Relaxed structures: Rb2Li2ZrTe4

In Rb2Li2ZrTe4, every Te atom was replaced by S or Se. Each began in the structure of Rb2Li2ZrTe4, and the atoms and the lattice relaxed within its symmetry.

Rb2Li2ZrTe4 (C222), relaxed in PBEsol (GPAW):
{"group": "C222", "cell": {"a": 6.585, "b": 14.389, "c": 6.571}, "sites": [["Li", "2a", 0, 0, 0], ["Li", "2c", 0, 0.5, 0.5], ["Rb", "4k", 0.25, 0.25, 0.2555], ["Te", "8l", 0.241, 0.3928, 0.7595], ["Zr", "2b", 0, 0.5, 0]]}

Rb2Li2ZrTe4 (C222), relaxed in CAM-B3LYP (VASP):
{"group": "C222", "cell": {"a": 6.724, "b": 15.036, "c": 6.705}, "sites": [["Li", "2a", 0, 0, 0], ["Li", "2c", 0, 0.5, 0.5], ["Rb", "4k", 0.25, 0.25, 0.2526], ["Te", "8l", 0.2361, 0.3972, 0.7634], ["Zr", "2b", 0, 0.5, 0]]}

Rb2Li2ZrTe4 (C222), relaxed in HSE06 (VASP):
{"group": "C222", "cell": {"a": 6.682, "b": 14.806, "c": 6.667}, "sites": [["Li", "2a", 0, 0, 0], ["Li", "2c", 0, 0.5, 0.5], ["Rb", "4k", 0.25, 0.25, 0.2526], ["Te", "8l", 0.2381, 0.3958, 0.7617], ["Zr", "2b", 0, 0.5, 0]]}

Rb2Li2ZrS4 (C222), relaxed in HSE06 (VASP):
{"group": "C222", "cell": {"a": 6.075, "b": 13.457, "c": 6.055}, "sites": [["Li", "2a", 0, 0, 0], ["Li", "2c", 0, 0.5, 0.5], ["Rb", "4k", 0.25, 0.25, 0.2653], ["S", "8l", 0.231, 0.4018, 0.7683], ["Zr", "2b", 0, 0.5, 0]]}

Rb2Li2ZrSe4 (C222), relaxed in r2SCAN (GPAW):
{"group": "C222", "cell": {"a": 6.285, "b": 13.844, "c": 6.262}, "sites": [["Li", "2a", 0, 0, 0], ["Li", "2c", 0, 0.5, 0.5], ["Rb", "4k", 0.25, 0.25, 0.2634], ["Se", "8l", 0.2345, 0.398, 0.7653], ["Zr", "2b", 0, 0.5, 0]]}

Rb2Li2ZrSe4 (C222), relaxed in CAM-B3LYP (VASP):
{"group": "C222", "cell": {"a": 6.315, "b": 14.065, "c": 6.289}, "sites": [["Li", "2a", 0, 0, 0], ["Li", "2c", 0, 0.5, 0.5], ["Rb", "4k", 0.25, 0.25, 0.2613], ["Se", "8l", 0.2329, 0.4001, 0.7664], ["Zr", "2b", 0, 0.5, 0]]}

Rb2Li2ZrSe4 (C222), relaxed in HSE06 (VASP):
{"group": "C222", "cell": {"a": 6.298, "b": 13.931, "c": 6.274}, "sites": [["Li", "2a", 0, 0, 0], ["Li", "2c", 0, 0.5, 0.5], ["Rb", "4k", 0.25, 0.25, 0.2602], ["Se", "8l", 0.2338, 0.3992, 0.7658], ["Zr", "2b", 0, 0.5, 0]]}

Rb2Li2ZrSe4 (C222), held on the lattice of Rb2Li2ZrTe4, relaxed in PBEsol (GPAW):
{"group": "C222", "cell": {"a": 6.585, "b": 14.389, "c": 6.571}, "sites": [["Li", "2a", 0, 0, 0], ["Li", "2c", 0, 0.5, 0.5], ["Rb", "4k", 0.25, 0.25, 0.2377], ["Se", "8l", 0.2241, 0.4017, 0.7758], ["Zr", "2b", 0, 0.5, 0]]}

Rb2Li2ZrSe4 (C222), held on the lattice of Rb2Li2ZrTe4, relaxed in HSE06 (VASP):
{"group": "C222", "cell": {"a": 6.682, "b": 14.805, "c": 6.668}, "sites": [["Li", "2a", 0, 0, 0], ["Li", "2c", 0, 0.5, 0.5], ["Rb", "4k", 0.25, 0.25, 0.2312], ["Se", "8l", 0.2218, 0.4048, 0.7783], ["Zr", "2b", 0, 0.5, 0]]}
